Relaxed point defects in PtGeS4SbCl3 (P-1)

Each is one defect in a periodic cell, named by the atoms that it adds and removes. Nearby atoms may have rearranged, and its site needn't be the most stable one. Unless it was free, the lattice is the bulk crystal's, which may come from another functional.

Ga in place of one Ge atom (Cl48GaGe15Pt16S64Sb16, charge -1), relaxed in r2SCAN+rVV10:
160
Lattice="-10.5547 -0.0968 11.5502 -3.3971 -11.9179 -11.5543 3.4114 -12.127 11.5335" pbc="T T T"
S -3.408 -12.907 -10.287
Cl -2.234 -8.505 -7.16
Cl -6.184 -11.137 -7.132
Sb -3.448 -10.968 -5.829
Sb -6.924 -12.963 -5.734
Cl -4.18 -12.806 -4.431
Cl -1.493 -10.698 -4.411
Cl -4.662 -9.424 -4.407
S -1.794 -19.989 -1.379
S -8.719 -13.977 -1.35
S -5.243 -13.999 -1.351
S -1.743 -13.973 -1.354
S -3.487 -17.029 -1.293
S -10.461 -11.031 -1.284
S -6.955 -11.026 -1.291
S -3.486 -11.024 -1.283
S -5.233 -7.965 -1.34
S -1.756 -7.992 -1.345
S -3.474 -5.018 -1.277
Ge -3.434 -21.038 -0.02
Pt -5.232 -18.024 -0.009
Pt -1.741 -18.029 -0.018
Ge -10.463 -15.014 -0.01
Ge -6.972 -15.024 -0.009
Ge -3.478 -15.031 -0.012
Ge 0.008 -15.036 -0.01
Pt -12.199 -12.03 -0.013
Pt -8.713 -12.012 -0.012
Pt -5.225 -12.025 -0.01
Pt -1.739 -12.017 -0.012
Ge -6.986 -9.012 -0.005
Ge -3.488 -9.016 -0.005
Ge 0.005 -9.016 -0.008
Pt -5.23 -6.003 0.001
Pt -1.74 -6.014 0
Ge 0.002 -2.999 -0.005
S 0.014 -19 1.25
S -1.754 -22.078 1.321
S -6.97 -19.023 1.266
S -3.494 -19.014 1.263
S -8.71 -16.074 1.33
S -1.731 -16.06 1.327
S -5.214 -16.044 1.334
S -10.442 -13.017 1.265
S -6.978 -13.01 1.27
S -3.478 -13.014 1.26
S -0.005 -13.011 1.263
S -12.164 -10.078 1.339
S -5.219 -10.063 1.331
S -8.693 -10.035 1.327
S -1.723 -10.039 1.333
S -6.967 -7.002 1.277
S -3.497 -7.004 1.277
S 0.008 -7.007 1.269
S -1.736 -4.056 1.341
S -5.216 -4.028 1.341
Cl -5.798 -20.629 4.389
Cl -8.963 -19.353 4.389
Cl -1.986 -19.346 4.383
Cl -6.271 -17.247 4.413
Cl 0.717 -17.235 4.417
Cl -9.282 -14.613 4.392
Cl -2.31 -14.615 4.389
Cl -12.452 -13.334 4.385
Cl -5.476 -13.34 4.39
Cl -9.755 -11.227 4.41
Cl -2.789 -11.229 4.41
Cl -5.803 -8.607 4.396
Cl 1.182 -8.609 4.398
Cl -8.968 -7.331 4.395
Cl -1.984 -7.334 4.398
Cl -6.279 -5.22 4.415
Cl 0.702 -5.226 4.42
Cl -2.313 -2.6 4.406
Cl -5.48 -1.322 4.405
Sb -10.504 -17.082 5.725
Sb -3.528 -17.086 5.72
Sb -7.024 -11.074 5.723
Sb -0.041 -11.076 5.727
Sb -10.515 -5.057 5.731
Sb -3.533 -5.065 5.728
Sb -7.012 -19.083 5.809
Sb -0.03 -19.081 5.792
Sb -10.501 -13.061 5.8
Sb -3.522 -13.067 5.806
Sb -7.018 -7.054 5.81
Sb -0.032 -7.061 5.819
Cl -5.061 -22.824 7.131
Cl -8.225 -21.546 7.131
Cl -11.245 -18.914 7.119
Cl -4.27 -18.917 7.118
Cl -8.553 -16.807 7.139
Cl -1.579 -16.806 7.137
Cl -11.721 -15.529 7.134
Cl -4.744 -15.531 7.132
Cl -7.758 -12.909 7.121
Cl -0.783 -12.916 7.115
Cl -5.073 -10.798 7.141
Cl 1.908 -10.807 7.143
Cl -8.237 -9.523 7.141
Cl -1.256 -9.525 7.14
Cl -11.249 -6.894 7.126
Cl -4.271 -6.904 7.121
Cl -8.558 -4.787 7.145
Cl -1.582 -4.792 7.144
Cl -4.753 -3.523 7.144
S -8.761 -20.062 10.175
S -5.311 -20.116 10.2
S -8.818 -14.099 10.193
S -5.318 -14.075 10.198
S -1.842 -14.11 10.189
S 1.66 -14.101 10.19
S -8.812 -8.065 10.206
S -5.337 -8.092 10.202
S -1.848 -8.068 10.208
S -8.822 -2.1 10.2
S -10.548 -17.135 10.265
S -7.024 -17.129 10.253
S -3.562 -17.14 10.261
S -10.537 -11.125 10.262
S -7.063 -11.124 10.265
S -3.563 -11.13 10.253
S -0.087 -11.139 10.256
S -10.556 -5.117 10.278
S -7.051 -5.119 10.27
S -3.584 -5.117 10.27
Ga -10.54 -21.133 11.518
Ge -7.098 -21.136 11.525
Pt -8.793 -18.116 11.531
Pt -5.304 -18.138 11.537
Ge -7.058 -15.132 11.536
Ge -3.567 -15.129 11.535
Ge -0.073 -15.122 11.532
Pt -8.802 -12.126 11.537
Pt -5.316 -12.116 11.536
Pt -1.827 -12.129 11.529
Pt 1.661 -12.128 11.525
Ge -7.057 -9.116 11.542
Ge -3.558 -9.115 11.539
Pt -8.808 -6.102 11.548
Pt -5.318 -6.115 11.546
S -7.064 -19.114 12.81
S -7.055 -13.114 12.808
S -3.585 -13.114 12.814
S -0.089 -13.124 12.806
S -7.074 -7.104 12.824
S -5.301 -16.173 12.877
S -8.785 -16.131 12.88
S -8.799 -10.163 12.879
S -1.83 -10.166 12.865
S -5.302 -10.138 12.878
S -8.792 -4.129 12.892
Cl -5.885 -14.717 15.941
Cl -9.048 -13.438 15.94
Cl -6.36 -11.33 15.958
Sb -3.618 -11.177 17.27
Sb -7.096 -13.163 17.358
Cl -8.306 -15.631 18.684
Cl -4.359 -13.013 18.664
S -7.13 -11.262 21.794

Ga in place of one Ge atom (Cl48GaGe15Pt16S64Sb16, charge +1), relaxed in r2SCAN+rVV10:
160
Lattice="-10.5547 -0.0968 11.5502 -3.3971 -11.9179 -11.5543 3.4114 -12.127 11.5335" pbc="T T T"
Cl -6.209 -11.104 -7.132
Cl -2.199 -8.491 -7.124
Sb -6.93 -12.961 -5.756
Sb -3.443 -10.962 -5.81
Cl -4.198 -12.801 -4.428
Cl -1.49 -10.71 -4.394
Cl -4.654 -9.404 -4.404
S -1.839 -20.021 -1.429
S -1.757 -13.982 -1.375
S -1.764 -8.022 -1.366
S -3.507 -17.022 -1.332
S -8.747 -13.965 -1.311
S -5.273 -13.996 -1.343
S -6.998 -11.026 -1.256
S -3.509 -11.04 -1.277
S -5.227 -7.974 -1.342
S -3.48 -5.018 -1.284
S -10.555 -11.02 -1.185
Pt -1.752 -18.04 -0.085
Pt -5.254 -18.007 -0.043
Ge -6.991 -15.013 0.01
Ge -3.487 -15.028 -0.035
Pt -8.763 -12.002 0.03
Pt -5.249 -12.029 0.004
Pt -1.747 -12.032 -0.023
Ge -6.924 -9.018 0.012
Ge -3.476 -9.031 -0.008
Ge -0.001 -9.04 -0.024
Pt -5.229 -6.007 -0.006
Pt -1.747 -6.044 -0.027
Ge -3.486 -3.014 0.03
Pt -12.279 -12.094 0.087
S 0.018 -19.046 1.147
S -3.481 -19.052 1.194
S -0.006 -13.038 1.239
S 0.002 -7.031 1.246
S -6.969 -19.03 1.252
S -8.718 -16.093 1.346
S -5.212 -16.066 1.321
S -1.73 -16.099 1.278
S -10.479 -13.033 1.333
S -7.011 -12.997 1.292
S -3.489 -13.025 1.253
S -1.726 -10.059 1.325
S -8.782 -9.997 1.318
S -6.978 -7.003 1.259
S -3.495 -7.012 1.266
S -1.725 -4.091 1.317
S -0.009 -1.189 1.289
S -5.232 -10.071 1.351
S -5.215 -4.04 1.351
S -1.016 -22.294 1.591
S -12.811 -10.321 1.612
Cl -1.969 -19.338 4.344
Cl -5.799 -20.653 4.369
Cl -8.965 -19.353 4.366
Cl -6.262 -17.255 4.386
Cl 0.733 -17.234 4.388
Cl -9.284 -14.625 4.391
Cl -2.293 -14.605 4.35
Cl -12.46 -13.34 4.393
Cl -5.475 -13.333 4.361
Cl -9.757 -11.225 4.408
Cl -2.776 -11.215 4.394
Cl -5.811 -8.599 4.386
Cl 1.162 -8.623 4.38
Cl -8.992 -7.317 4.379
Cl -2.009 -7.327 4.391
Cl -6.288 -5.208 4.413
Cl 0.703 -5.228 4.404
Cl -2.311 -2.594 4.388
Cl -5.494 -1.33 4.396
Sb -10.503 -17.086 5.726
Sb -3.518 -17.06 5.698
Sb -7.011 -11.071 5.736
Sb -0.039 -11.086 5.734
Sb -3.548 -5.054 5.739
Sb -7.007 -19.09 5.775
Sb -0.034 -19.057 5.781
Sb -10.498 -13.065 5.797
Sb -3.516 -13.064 5.769
Sb -0.045 -7.062 5.791
Sb -7.036 -7.049 5.793
Sb -10.517 -5.05 5.754
Cl -8.248 -21.553 7.118
Cl -11.245 -18.933 7.11
Cl -4.249 -18.914 7.069
Cl -8.544 -16.822 7.134
Cl -1.567 -16.781 7.116
Cl -11.716 -15.533 7.137
Cl -4.744 -15.523 7.116
Cl -7.756 -12.913 7.116
Cl -0.786 -12.915 7.132
Cl -5.054 -10.803 7.147
Cl 1.923 -10.811 7.137
Cl -8.233 -9.521 7.143
Cl -11.261 -6.888 7.141
Cl -4.3 -6.889 7.13
Cl -1.589 -4.795 7.146
Cl -5.08 -22.838 7.157
Cl -1.251 -9.533 7.151
Cl -8.557 -4.778 7.162
Cl -4.751 -3.496 7.156
S -8.724 -20.087 10.117
S -5.219 -20.084 10.075
S -1.949 -8.022 10.089
S -10.554 -17.141 10.203
S -7.01 -17.12 10.203
S -8.815 -14.106 10.167
S -5.294 -14.069 10.196
S -1.817 -14.094 10.227
S 1.622 -14.069 10.203
S -8.813 -8.095 10.187
S -5.351 -8.105 10.201
S -10.56 -5.169 10.223
S -8.787 -2.085 10.211
S -3.55 -17.123 10.251
S -10.539 -11.148 10.252
S -7.048 -11.139 10.268
S -3.525 -11.128 10.285
S -7.053 -5.126 10.263
S -3.608 -5.099 10.272
S 0.004 -11.127 10.351
Ga -10.552 -21.077 11.276
Ge -6.877 -21.022 11.298
Ge -0.288 -9.001 11.292
Pt -8.788 -18.126 11.458
Pt -5.291 -18.125 11.492
Ge -10.55 -15.139 11.496
Ge -7.056 -15.128 11.503
Ge -3.554 -15.117 11.544
Pt -8.799 -12.141 11.525
Pt -5.296 -12.121 11.544
Ge -7.083 -9.132 11.54
Pt -8.81 -6.135 11.523
Pt -5.332 -6.124 11.545
Ge -10.553 -3.187 11.484
Pt 1.748 -12.181 11.631
Pt -1.78 -12.118 11.569
Ge -3.641 -9.122 11.553
Ge -7.067 -3.123 11.575
S -7.085 -19.152 12.739
S -8.786 -16.17 12.824
S -7.046 -13.128 12.797
S -3.558 -13.103 12.83
S -1.746 -10.125 12.849
S -7.088 -7.118 12.819
S -5.309 -16.198 12.854
S -0.051 -13.129 12.874
S -8.804 -10.186 12.874
S -5.301 -10.15 12.902
S -8.809 -4.167 12.87
Cl -5.883 -14.728 15.916
Cl -9.061 -13.443 15.918
Cl -6.355 -11.335 15.937
Sb -7.101 -13.172 17.324
Sb -3.625 -11.193 17.278
Cl -8.32 -15.619 18.7
Cl -4.373 -13.023 18.671
S -7.127 -11.328 21.782

Ga in place of one Ge atom (Cl48GaGe15Pt16S64Sb16, atomic moments summing to 0.7 μB), relaxed in r2SCAN+rVV10:
160
Lattice="-10.5547 -0.0968 11.5502 -3.3971 -11.9179 -11.5543 3.4114 -12.127 11.5335" pbc="T T T"
S -3.41 -12.909 -10.279
Cl -2.224 -8.505 -7.16
Cl -6.189 -11.121 -7.143
Sb -6.926 -12.962 -5.752
Sb -3.445 -10.97 -5.812
Cl -4.183 -12.811 -4.421
Cl -1.491 -10.694 -4.398
Cl -4.665 -9.418 -4.402
S -1.792 -19.992 -1.362
S -5.243 -13.997 -1.351
S -1.743 -13.972 -1.353
S -3.48 -17.029 -1.299
S -8.722 -13.971 -1.348
S -10.466 -11.026 -1.281
S -6.963 -11.024 -1.286
S -3.491 -11.024 -1.282
S -5.242 -7.961 -1.344
S -1.759 -7.991 -1.347
S -3.478 -5.018 -1.28
Pt -5.226 -18.023 -0.018
Pt -1.739 -18.031 -0.02
Ge -6.972 -15.024 -0.011
Ge -3.482 -15.023 -0.016
Ge 0.006 -15.028 -0.016
Pt -12.201 -12.027 -0.005
Pt -8.718 -12.011 -0.006
Pt -5.231 -12.022 -0.008
Pt -1.74 -12.013 -0.012
Ge -6.978 -9.012 -0.003
Ge -3.488 -9.015 -0.005
Ge 0.005 -9.014 -0.009
Pt -5.235 -6.003 -0.003
Pt -1.744 -6.016 -0.003
Ge -3.489 -3.003 -0.001
Ge 0.002 -3.006 -0.002
S -1.754 -22.084 1.309
S -6.964 -19.022 1.259
S -3.493 -19.019 1.261
S 0.016 -19.003 1.254
S -8.71 -16.075 1.327
S -1.73 -16.072 1.321
S -5.211 -16.048 1.326
S -10.447 -13.018 1.271
S -6.984 -13.01 1.27
S -3.48 -13.011 1.26
S -0.005 -13.012 1.262
S -12.165 -10.081 1.338
S -5.227 -10.062 1.333
S -8.704 -10.039 1.338
S -1.725 -10.038 1.332
S -6.973 -7 1.273
S -3.501 -7.001 1.274
S 0.007 -7.004 1.266
S -1.738 -4.056 1.336
S -5.219 -4.03 1.338
Cl -5.79 -20.629 4.381
Cl -8.964 -19.354 4.377
Cl -1.987 -19.355 4.374
Cl -6.271 -17.237 4.398
Cl 0.711 -17.233 4.403
Cl -9.283 -14.617 4.387
Cl -2.304 -14.62 4.382
Cl -12.457 -13.339 4.382
Cl -5.477 -13.345 4.379
Cl -9.763 -11.223 4.407
Cl -2.786 -11.227 4.401
Cl -5.798 -8.606 4.391
Cl 1.182 -8.609 4.387
Cl -8.972 -7.332 4.388
Cl -1.992 -7.336 4.384
Cl -6.28 -5.214 4.409
Cl 0.701 -5.219 4.406
Cl -2.311 -2.597 4.393
Cl -5.486 -1.322 4.393
Sb -10.507 -17.082 5.732
Sb -3.528 -17.085 5.727
Sb -7.022 -11.074 5.734
Sb -0.041 -11.077 5.732
Sb -10.516 -5.059 5.741
Sb -3.535 -5.064 5.737
Sb -7.009 -19.076 5.79
Sb -0.029 -19.077 5.782
Sb -10.502 -13.063 5.795
Sb -3.521 -13.068 5.792
Sb -7.018 -7.053 5.801
Sb -0.036 -7.058 5.799
Cl -5.058 -22.819 7.137
Cl -8.233 -21.541 7.136
Cl -11.244 -18.923 7.125
Cl -4.265 -18.924 7.12
Cl -8.551 -16.804 7.143
Cl -1.574 -16.806 7.143
Cl -11.726 -15.529 7.14
Cl -4.747 -15.532 7.139
Cl -7.758 -12.914 7.126
Cl -0.78 -12.918 7.121
Cl -5.067 -10.795 7.148
Cl 1.912 -10.8 7.146
Cl -8.24 -9.521 7.145
Cl -1.262 -9.525 7.141
Cl -11.252 -6.899 7.133
Cl -4.272 -6.904 7.128
Cl -1.581 -4.786 7.148
Cl -4.753 -3.511 7.147
Cl -8.559 -4.782 7.155
S -8.762 -20.058 10.189
S -5.326 -20.108 10.189
S -7.029 -17.128 10.247
S -8.817 -14.098 10.196
S -5.316 -14.072 10.197
S -1.841 -14.104 10.193
S 1.661 -14.086 10.193
S -8.811 -8.064 10.203
S -5.33 -8.093 10.199
S -1.835 -8.063 10.195
S -8.825 -2.085 10.208
S -10.549 -17.135 10.258
S -3.569 -17.138 10.257
S -10.537 -11.125 10.261
S -7.062 -11.125 10.265
S -3.557 -11.128 10.255
S -0.087 -11.136 10.256
S -10.558 -5.116 10.276
S -7.05 -5.118 10.267
S -3.579 -5.116 10.267
Ga -10.531 -21.134 11.522
Ge -7.064 -21.139 11.534
Pt -8.792 -18.113 11.529
Pt -5.309 -18.136 11.531
Ge -7.055 -15.123 11.534
Ge -3.568 -15.129 11.534
Pt -8.802 -12.123 11.537
Pt -5.311 -12.114 11.536
Pt -1.826 -12.129 11.534
Pt 1.66 -12.129 11.531
Ge -7.061 -9.115 11.54
Ge -3.568 -9.114 11.536
Ge -0.076 -9.118 11.53
Pt -8.807 -6.104 11.544
Pt -5.316 -6.117 11.542
Ge -7.063 -3.103 11.547
S -7.066 -19.117 12.812
S -7.052 -13.112 12.808
S -3.581 -13.115 12.815
S -0.086 -13.126 12.811
S -7.072 -7.102 12.82
S -5.304 -16.177 12.873
S -8.786 -16.144 12.874
S -8.798 -10.163 12.879
S -1.819 -10.173 12.876
S -5.295 -10.141 12.879
S -8.793 -4.129 12.887
Cl -5.879 -14.719 15.931
Cl -9.051 -13.444 15.926
Cl -6.36 -11.327 15.95
Sb -7.098 -13.166 17.344
Sb -3.619 -11.177 17.282
Cl -8.319 -15.632 18.687
Cl -4.355 -13.017 18.671
S -7.13 -11.258 21.796
